Relaxed structures from a DFT study of gaseous GaMe2(OiPr); name: isopropoxodimethylgallium

They can include metastable forms and fragments. An ion may have rearranged or come apart. Learned potentials proposed many of the starting structures.

The neutral form of GaMe2(OiPr) (5 C, 1 Ga, 13 H and 1 O atoms, singlet), relaxed in ωB97X-D3(BJ):
20
pbc="F F F"
Ga -1.371 0.276 -0.491
C -1.995 -1.422 0.271
H -2.874 -1.805 -0.269
H -2.296 -1.268 1.321
H -1.209 -2.192 0.26
C -2.412 1.731 -1.279
H -3.118 2.148 -0.543
H -1.75 2.537 -1.627
H -3.008 1.37 -2.133
C 2.708 -0.007 -0.517
C 1.338 -0.3 0.085
C 1.343 -0.163 1.607
O 0.399 0.596 -0.487
H 2.674 -0.109 -1.612
H 3.009 1.026 -0.279
H 3.472 -0.696 -0.123
H 1.067 -1.347 -0.166
H 2.08 -0.84 2.069
H 1.591 0.872 1.889
H 0.352 -0.406 2.024

The cation of GaMe2(OiPr) (5 C, 1 Ga, 13 H and 1 O atoms, charge +1, doublet), relaxed in ωB97X-D3(BJ):
20
pbc="F F F"
Ga -1.647 0.228 -0.013
C -2.262 0.296 1.811
H -1.612 -0.308 2.462
H -3.293 -0.079 1.888
H -2.234 1.337 2.168
C -1.91 -0.109 -1.892
H -1.671 0.798 -2.469
H -1.249 -0.92 -2.231
H -2.953 -0.396 -2.089
C 1.177 -1.264 0.265
C 1.372 0.243 0.333
C 2.556 0.806 -0.466
O 0.222 0.964 0.073
H 0.34 -1.594 0.904
H 0.994 -1.578 -0.775
H 2.078 -1.786 0.617
H 1.554 0.56 1.401
H 3.486 0.346 -0.104
H 2.428 0.558 -1.531
H 2.623 1.896 -0.352

The anion of GaMe2(OiPr) (5 C, 1 Ga, 13 H and 1 O atoms, charge -1, doublet), relaxed in ωB97X-D3(BJ):
20
pbc="F F F"
Ga -1.26 -0.022 -1.097
C -2.011 -1.336 0.263
H -2.956 -1.772 -0.104
H -2.223 -0.812 1.216
H -1.315 -2.165 0.474
C -2.395 1.634 -1.338
H -2.526 2.134 -0.36
H -1.917 2.35 -2.026
H -3.395 1.387 -1.736
C 2.73 0.098 -0.452
C 1.334 -0.27 0.067
C 1.309 -0.29 1.602
O 0.393 0.628 -0.43
H 2.732 0.08 -1.554
H 2.99 1.12 -0.127
H 3.506 -0.599 -0.084
H 1.12 -1.309 -0.278
H 2.045 -1.003 2.018
H 1.535 0.719 1.99
H 0.306 -0.574 1.956
